Relaxed surfaces of NiHf2Gd4O12 (P1)

Miller indices refer to the conventional cell with roughly a = 6.3 Å, b = 6.3 Å, c = 6.3 Å, alpha = 98.0°, beta = 98.8°, gamma = 99.3°. A slab's termination, or an adsorbate's site, needn't be the most stable one. Unless it was free, the lattice is the bulk crystal's, which may come from another functional.

A (10-2) slab (12 Gd, 6 Hf, 3 Ni and 36 O atoms), relaxed in r2SCAN with the first 19 atoms held:
57
Lattice="6.2884 0 0 3.0342 12.9267 0 0 0 23.4467" pbc="T T F"
O 3.316 12.568 9.379
O 3.246 9.584 9.505
O 6.028 11.09 9.604
O 2.95 1.883 9.809
O 6.845 3.651 9.931
O 2.947 5.257 9.896
Gd 7.266 12.909 10.183
Hf 1.019 1.537 10.349
Gd 4.466 3.588 10.394
Ni 7.428 5.453 10.445
Gd 3.99 7.393 10.492
Gd 7.435 9.417 10.495
Hf 4.202 10.96 10.686
O 5.581 5.739 10.855
O 1.699 7.207 11.074
O 5.305 9.172 11.123
O 5.404 1.575 11.159
O 5.047 12.808 11.249
O 8.376 11.314 11.513
O 5.015 5.58 6.607
O 2.308 7.294 6.61
O 2.125 4.014 6.739
O 4.968 9.355 6.692
Gd 6.241 7.435 7.129
O 8.826 11.09 7.092
O 4.827 12.673 7.079
Gd 6.411 11.025 7.373
Gd 2.868 1.938 7.535
Hf 3.122 8.992 7.486
Gd 6.381 4.046 7.63
Hf 3.221 5.53 7.583
Ni 3.114 12.818 7.631
O 4.489 0.258 7.889
O 0.599 1.712 8.126
O 4.262 3.626 8.16
O 7.342 9.083 8.198
O 4.196 7.368 8.342
O 7.208 5.918 8.609
O 1.376 5.077 12.269
O 1.321 2.076 12.383
O 4.055 3.649 12.589
O 4.014 7.413 12.876
O 7.903 9.225 12.879
O 3.999 10.727 12.867
Hf 2.057 6.84 13.164
Ni 8.437 11.034 13.238
Gd 5.243 5.453 13.373
Gd 5.623 9.129 13.371
Gd 1.972 0.019 13.474
Gd 5.291 1.959 13.489
Hf 2.15 3.521 13.602
O 6.652 11.319 13.621
O 9.014 12.709 13.83
O 6.587 7.171 14.053
O 3.101 1.839 14.343
O 6.485 3.64 14.315
O 2.926 5.375 14.288

A (10-2) slab (12 Gd, 6 Hf, 3 Ni and 36 O atoms), relaxed in r2SCAN with the first 19 atoms held:
57
Lattice="6.2884 0 0 3.0342 12.9267 0 0 0 23.4467" pbc="T T F"
O 5.015 5.58 6.606
O 2.308 7.294 6.608
O 2.125 4.014 6.737
O 4.968 9.355 6.69
Gd 6.241 7.435 7.128
O 8.826 11.09 7.09
O 4.827 12.673 7.077
Gd 6.411 11.025 7.371
Gd 2.868 1.938 7.533
Hf 3.122 8.992 7.484
Gd 6.381 4.046 7.629
Hf 3.221 5.53 7.582
Ni 3.114 12.818 7.629
O 4.489 0.258 7.887
O 0.599 1.712 8.124
O 4.262 3.626 8.159
O 7.342 9.083 8.197
O 4.196 7.368 8.34
O 7.208 5.918 8.608
O 3.282 12.568 9.448
O 6.022 11.074 9.54
O 3.336 9.529 9.558
O 2.893 1.899 9.741
O 2.96 5.301 9.802
O 6.821 3.686 9.934
Gd 4.164 0.025 10.135
Hf 0.974 1.59 10.375
Gd 4.445 3.667 10.409
Ni 7.434 5.468 10.419
Gd 7.461 9.377 10.41
Gd 4.093 7.34 10.534
Hf 4.285 10.924 10.723
O 5.598 5.724 11.021
O 1.751 7.198 11.021
O 5.316 1.613 11.152
O 5.393 9.182 11.245
O 8.453 11.321 11.329
O 5.056 12.804 11.27
O 1.48 5.082 12.227
O 1.292 2.105 12.374
O 4.047 3.688 12.605
O 7.929 9.24 12.827
O 4.019 7.423 12.901
O 4.006 10.741 12.869
Hf 2.067 6.86 13.136
Ni 8.442 11.066 13.108
Gd 5.68 9.168 13.412
Gd 1.962 0.034 13.461
Gd 5.269 1.976 13.464
Gd 5.212 5.47 13.472
O 6.661 11.355 13.507
Hf 2.138 3.552 13.603
O 8.994 12.737 13.733
O 6.612 7.185 14.056
O 3.085 1.862 14.331
O 6.478 3.664 14.318
O 2.912 5.399 14.313

A (10-2) slab with H added as an adsorbate (12 Gd, 1 H, 6 Hf, 3 Ni and 36 O atoms, net moment 1 μB), relaxed in r2SCAN with the first 19 atoms held:
58
Lattice="6.2884 0 0 3.0342 12.9267 0 0 0 23.4467" pbc="T T F"
O 5.015 5.58 6.606
O 2.308 7.294 6.608
O 2.125 4.014 6.737
O 4.968 9.355 6.69
Gd 6.241 7.435 7.128
O 8.826 11.09 7.09
O 4.827 12.673 7.077
Gd 6.411 11.025 7.371
Gd 2.868 1.938 7.533
Hf 3.122 8.992 7.484
Gd 6.381 4.046 7.629
Hf 3.221 5.53 7.582
Ni 3.114 12.818 7.629
O 4.489 0.258 7.887
O 0.599 1.712 8.124
O 4.262 3.626 8.159
O 7.342 9.083 8.197
O 4.196 7.368 8.34
O 7.208 5.918 8.608
O 5.979 11.075 9.531
O 3.311 12.598 9.451
O 3.33 9.505 9.561
O 2.889 1.896 9.753
O 2.956 5.299 9.804
O 6.813 3.674 9.94
Gd 7.222 12.911 10.125
Hf 0.985 1.574 10.369
Gd 4.441 3.666 10.391
Ni 7.428 5.463 10.42
Gd 7.438 9.404 10.413
Gd 4.076 7.353 10.531
Hf 4.223 10.931 10.742
O 5.589 5.726 11.025
O 1.732 7.19 11.026
O 5.317 1.603 11.165
O 5.368 9.196 11.27
O 8.428 11.312 11.283
O 5.079 12.782 11.323
O 1.48 5.065 12.226
O 1.261 2.062 12.42
O 4.037 3.69 12.597
O 3.993 7.417 12.913
O 7.9 9.143 12.861
O 3.99 10.748 12.921
Hf 2.031 6.87 13.135
Ni 8.415 10.937 13.21
Gd 5.302 2.054 13.408
Gd 5.646 9.142 13.432
Gd 5.176 5.495 13.474
Gd 5.08 12.909 13.494
Hf 2.141 3.554 13.596
O 6.658 11.291 13.707
O 6.578 7.144 14.089
O 8.989 12.716 14.093
O 3.134 1.829 14.313
O 6.48 3.68 14.318
O 2.896 5.385 14.32
H 8.482 12.599 14.906

A (10-2) slab with H added as an adsorbate (12 Gd, 1 H, 6 Hf, 3 Ni and 36 O atoms, net moment 1 μB), relaxed in r2SCAN with the first 19 atoms held:
58
Lattice="6.2884 0 0 3.0342 12.9267 0 0 0 23.4467" pbc="T T F"
O 3.101 1.839 6.606
O 6.485 3.64 6.633
O 2.926 5.375 6.661
O 6.587 7.171 6.896
O 9.014 12.709 7.118
Hf 2.15 3.521 7.347
O 6.652 11.319 7.327
Gd 1.972 0.019 7.475
Gd 5.291 1.959 7.46
Gd 5.243 5.453 7.575
Gd 5.623 9.129 7.578
Ni 8.437 11.034 7.711
Hf 2.057 6.84 7.785
O 4.014 7.413 8.073
O 7.903 9.225 8.069
O 3.999 10.727 8.082
O 4.055 3.649 8.359
O 1.321 2.076 8.565
O 1.376 5.077 8.679
O 8.398 11.297 9.512
O 5.151 12.788 9.643
O 5.378 9.174 9.735
O 5.316 1.622 9.791
O 5.54 5.7 9.926
O 1.719 7.185 9.907
Hf 4.242 10.978 10.204
Gd 4.059 7.336 10.411
Ni 7.364 5.462 10.526
Gd 7.444 9.371 10.503
Hf 0.974 1.539 10.557
Gd 4.408 3.652 10.552
Gd 4.183 0.011 10.787
O 6.786 3.667 11.018
O 2.881 1.886 11.243
O 2.894 5.307 11.218
O 3.326 9.517 11.365
O 6.015 11.076 11.447
O 3.293 12.55 11.359
O 6.976 5.94 12.29
O 4.28 7.353 12.6
O 4.273 3.613 12.817
O 7.399 9.052 12.769
O 0.602 1.672 12.85
O 4.403 0.254 13.089
Gd 6.385 4.016 13.314
Ni 3.02 12.812 13.306
Gd 2.871 1.987 13.438
Hf 3.281 5.555 13.438
Hf 3.182 8.981 13.394
Gd 6.512 10.974 13.572
Gd 6.261 7.41 13.833
O 8.819 11.052 13.863
O 2.127 4.052 14.226
O 4.739 12.595 14.202
O 2.36 7.272 14.302
O 4.993 9.375 14.265
O 5.044 5.56 14.417
H 4.385 12.034 14.908

A (10-2) slab with H added as an adsorbate (12 Gd, 1 H, 6 Hf, 3 Ni and 36 O atoms, net moment 1 μB), relaxed in r2SCAN with the first 19 atoms held:
58
Lattice="6.2884 0 0 3.0342 12.9267 0 0 0 23.4467" pbc="T T F"
O 5.015 5.58 6.606
O 2.308 7.294 6.608
O 2.125 4.014 6.737
O 4.968 9.355 6.69
Gd 6.241 7.435 7.128
O 8.826 11.09 7.09
O 4.827 12.673 7.077
Gd 6.411 11.025 7.371
Gd 2.868 1.938 7.533
Hf 3.122 8.992 7.484
Gd 6.381 4.046 7.629
Hf 3.221 5.53 7.582
Ni 3.114 12.818 7.629
O 4.489 0.258 7.887
O 0.599 1.712 8.124
O 4.262 3.626 8.159
O 7.342 9.083 8.197
O 4.196 7.368 8.34
O 7.208 5.918 8.608
O 3.309 12.593 9.448
O 5.977 11.07 9.53
O 3.336 9.5 9.559
O 2.886 1.896 9.747
O 2.952 5.301 9.809
O 6.812 3.682 9.937
Gd 7.227 12.913 10.13
Hf 0.978 1.583 10.358
Gd 4.435 3.655 10.4
Ni 7.423 5.467 10.422
Gd 7.445 9.403 10.419
Gd 4.075 7.346 10.527
Hf 4.226 10.934 10.728
O 5.58 5.721 11.025
O 1.736 7.2 11.036
O 5.312 1.607 11.154
O 5.377 9.191 11.279
O 8.421 11.292 11.284
O 5.082 12.782 11.313
O 1.458 5.085 12.235
O 1.258 2.093 12.39
O 4.006 3.67 12.598
O 4.005 7.425 12.919
O 7.891 9.2 12.915
O 4.055 10.749 12.913
Hf 2.033 6.884 13.142
Ni 8.513 11.017 13.238
Gd 5.624 9.079 13.435
Gd 1.86 0.087 13.467
Gd 5.237 1.978 13.453
Gd 5.181 5.448 13.459
Hf 2.112 3.564 13.604
O 8.992 12.747 13.858
O 6.71 11.357 14.003
O 6.569 7.13 14.083
O 3.053 1.852 14.346
O 6.444 3.656 14.312
O 2.889 5.398 14.315
H 7.084 11.807 14.774

A (10-2) slab with H added as an adsorbate (12 Gd, 1 H, 6 Hf, 3 Ni and 36 O atoms, net moment 1 μB), relaxed in r2SCAN with the first 19 atoms held:
58
Lattice="6.2884 0 0 3.0342 12.9267 0 0 0 23.4467" pbc="T T F"
O 5.015 5.58 6.606
O 2.308 7.294 6.608
O 2.125 4.014 6.737
O 4.968 9.355 6.69
Gd 6.241 7.435 7.128
O 8.826 11.09 7.09
O 4.827 12.673 7.077
Gd 6.411 11.025 7.371
Gd 2.868 1.938 7.533
Hf 3.122 8.992 7.484
Gd 6.381 4.046 7.629
Hf 3.221 5.53 7.582
Ni 3.114 12.818 7.629
O 4.489 0.258 7.887
O 0.599 1.712 8.124
O 4.262 3.626 8.159
O 7.342 9.083 8.197
O 4.196 7.368 8.34
O 7.208 5.918 8.608
O 3.302 12.587 9.442
O 5.977 11.06 9.526
O 3.346 9.486 9.567
O 2.889 1.894 9.746
O 2.949 5.303 9.81
O 6.808 3.69 9.931
Gd 7.219 12.91 10.141
Hf 0.981 1.569 10.373
Gd 4.435 3.645 10.407
Ni 7.419 5.462 10.418
Gd 7.437 9.403 10.367
Gd 4.071 7.342 10.534
Hf 4.224 10.947 10.744
O 5.574 5.729 11.043
O 1.737 7.201 11.052
O 5.316 1.601 11.157
O 5.403 9.2 11.313
O 8.43 11.264 11.255
O 5.053 12.787 11.297
O 1.462 5.025 12.213
O 1.282 2.086 12.388
O 4.018 3.683 12.601
H 2.739 9.025 12.932
O 4.002 10.754 12.932
O 3.91 7.5 12.951
O 8.072 9.225 12.966
Hf 2.007 6.74 13.16
Ni 8.46 11.176 13.243
Gd 1.974 0.016 13.509
Gd 5.276 1.972 13.472
Gd 5.161 5.451 13.481
Gd 5.667 9.214 13.453
Hf 2.128 3.5 13.604
O 6.644 11.335 13.634
O 9.036 12.815 13.881
O 6.563 7.174 14.029
O 6.456 3.69 14.31
O 2.901 5.357 14.333
O 3.087 1.857 14.354

A (10-2) slab with H added as an adsorbate (12 Gd, 1 H, 6 Hf, 3 Ni and 36 O atoms, net moment 1 μB), relaxed in r2SCAN with the first 19 atoms held:
58
Lattice="6.2884 0 0 3.0342 12.9267 0 0 0 23.4467" pbc="T T F"
O 3.101 1.839 6.606
O 6.485 3.64 6.633
O 2.926 5.375 6.661
O 6.587 7.171 6.896
O 9.014 12.709 7.118
Hf 2.15 3.521 7.347
O 6.652 11.319 7.327
Gd 1.972 0.019 7.475
Gd 5.291 1.959 7.46
Gd 5.243 5.453 7.575
Gd 5.623 9.129 7.578
Ni 8.437 11.034 7.711
Hf 2.057 6.84 7.785
O 4.014 7.413 8.073
O 7.903 9.225 8.069
O 3.999 10.727 8.082
O 4.055 3.649 8.359
O 1.321 2.076 8.565
O 1.376 5.077 8.679
O 8.388 11.306 9.505
O 5.156 12.8 9.626
O 5.368 9.16 9.734
O 5.297 1.628 9.792
O 1.748 7.181 9.907
O 5.569 5.714 9.965
Hf 4.241 10.991 10.209
Gd 4.069 7.361 10.404
Hf 0.98 1.518 10.497
Ni 7.393 5.469 10.534
Gd 7.43 9.386 10.513
Gd 4.419 3.624 10.599
Gd 7.219 12.92 10.815
O 6.799 3.695 11.042
O 2.813 1.86 11.28
O 2.954 5.286 11.26
O 3.293 12.567 11.332
O 3.301 9.567 11.375
O 6.003 11.071 11.418
O 7.103 6.027 12.323
O 4.197 7.42 12.592
H 5.768 1.999 12.824
O 4.607 3.064 12.813
O 7.335 9.063 12.758
O 0.441 1.664 12.886
O 4.458 0.165 13.095
Gd 6.415 4.158 13.343
Ni 3.083 12.723 13.339
Hf 3.109 5.755 13.413
Hf 3.101 9.09 13.411
Gd 2.865 1.845 13.48
Gd 6.389 11.054 13.62
Gd 6.158 7.51 13.832
O 8.82 11.005 13.899
O 4.848 12.67 13.879
O 2.216 4.035 14.083
O 4.93 5.562 14.275
O 4.944 9.36 14.28
O 2.276 7.34 14.365

A (10-2) slab with H added as an adsorbate (12 Gd, 1 H, 6 Hf, 3 Ni and 36 O atoms, net moment 1 μB), relaxed in r2SCAN with the first 19 atoms held:
58
Lattice="6.2884 0 0 3.0342 12.9267 0 0 0 23.4467" pbc="T T F"
O 3.101 1.839 6.606
O 6.485 3.64 6.633
O 2.926 5.375 6.661
O 6.587 7.171 6.896
O 9.014 12.709 7.118
Hf 2.15 3.521 7.347
O 6.652 11.319 7.327
Gd 1.972 0.019 7.475
Gd 5.291 1.959 7.46
Gd 5.243 5.453 7.575
Gd 5.623 9.129 7.578
Ni 8.437 11.034 7.711
Hf 2.057 6.84 7.785
O 4.014 7.413 8.073
O 7.903 9.225 8.069
O 3.999 10.727 8.082
O 4.055 3.649 8.359
O 1.321 2.076 8.565
O 1.376 5.077 8.679
O 8.39 11.281 9.521
O 5.154 12.778 9.642
O 5.376 9.172 9.742
O 5.319 1.614 9.789
O 5.537 5.702 9.913
O 1.714 7.195 9.907
Hf 4.233 10.98 10.207
Gd 4.054 7.327 10.394
Hf 0.984 1.538 10.546
Ni 7.358 5.47 10.515
Gd 7.428 9.381 10.537
Gd 4.408 3.638 10.553
Gd 4.197 0.003 10.806
O 6.788 3.681 10.999
O 2.892 1.873 11.241
O 2.887 5.299 11.214
O 3.315 9.496 11.374
O 3.29 12.546 11.357
O 5.991 11.07 11.47
O 6.952 5.972 12.265
O 4.292 7.321 12.593
O 0.585 1.745 12.788
O 4.293 3.631 12.816
O 7.424 9.16 12.868
O 4.482 0.23 13.095
Gd 6.408 4.037 13.3
Ni 3.132 12.923 13.308
Gd 2.852 1.913 13.449
Hf 3.32 5.478 13.434
Hf 3.176 8.863 13.373
Gd 6.347 11.088 13.628
Gd 6.276 7.42 13.826
O 4.845 12.748 13.964
O 2.662 11.104 14.067
O 2.139 4.029 14.231
O 2.346 7.212 14.281
O 4.921 9.374 14.28
O 5.076 5.57 14.43
H 3.31 11.154 14.784

A (10-2) slab (12 Gd, 6 Hf, 3 Ni and 36 O atoms), relaxed in r2SCAN with the first 19 atoms held:
57
Lattice="6.2884 0 0 3.0342 12.9267 0 0 0 23.4467" pbc="T T F"
O 3.101 1.839 6.606
O 6.485 3.64 6.633
O 2.926 5.375 6.661
O 6.587 7.171 6.896
O 9.014 12.709 7.118
Hf 2.15 3.521 7.347
O 6.652 11.319 7.327
Gd 1.972 0.019 7.475
Gd 5.291 1.959 7.46
Gd 5.243 5.453 7.575
Gd 5.623 9.129 7.578
Ni 8.437 11.034 7.711
Hf 2.057 6.84 7.785
O 4.014 7.413 8.073
O 7.903 9.225 8.069
O 3.999 10.727 8.082
O 4.055 3.649 8.359
O 1.321 2.076 8.565
O 1.376 5.077 8.679
O 8.404 11.298 9.526
O 5.374 9.166 9.73
O 5.075 12.78 9.666
O 5.307 1.596 9.783
O 5.532 5.695 9.916
O 1.705 7.184 9.905
Hf 4.258 10.921 10.197
Gd 4.044 7.311 10.417
Ni 7.355 5.464 10.519
Gd 7.438 9.368 10.535
Hf 0.959 1.584 10.551
Gd 4.394 3.646 10.558
Gd 4.144 0.004 10.799
O 6.782 3.669 10.995
O 2.879 1.883 11.224
O 2.88 5.3 11.206
O 3.322 9.489 11.349
O 6.006 11.053 11.429
O 3.25 12.546 11.415
O 6.958 5.937 12.278
O 4.27 7.334 12.596
O 0.567 1.698 12.776
O 4.268 3.618 12.806
O 7.387 9.062 12.784
O 4.482 0.248 13.074
Ni 3.124 12.794 13.213
Gd 6.374 4.022 13.316
Gd 2.842 1.928 13.433
Hf 3.279 5.531 13.447
Hf 3.178 8.97 13.394
Gd 6.437 11.015 13.603
O 8.872 11.062 13.739
Gd 6.256 7.414 13.838
O 4.824 12.666 13.801
O 2.117 4.025 14.217
O 2.351 7.257 14.299
O 4.987 9.338 14.257
O 5.04 5.551 14.424
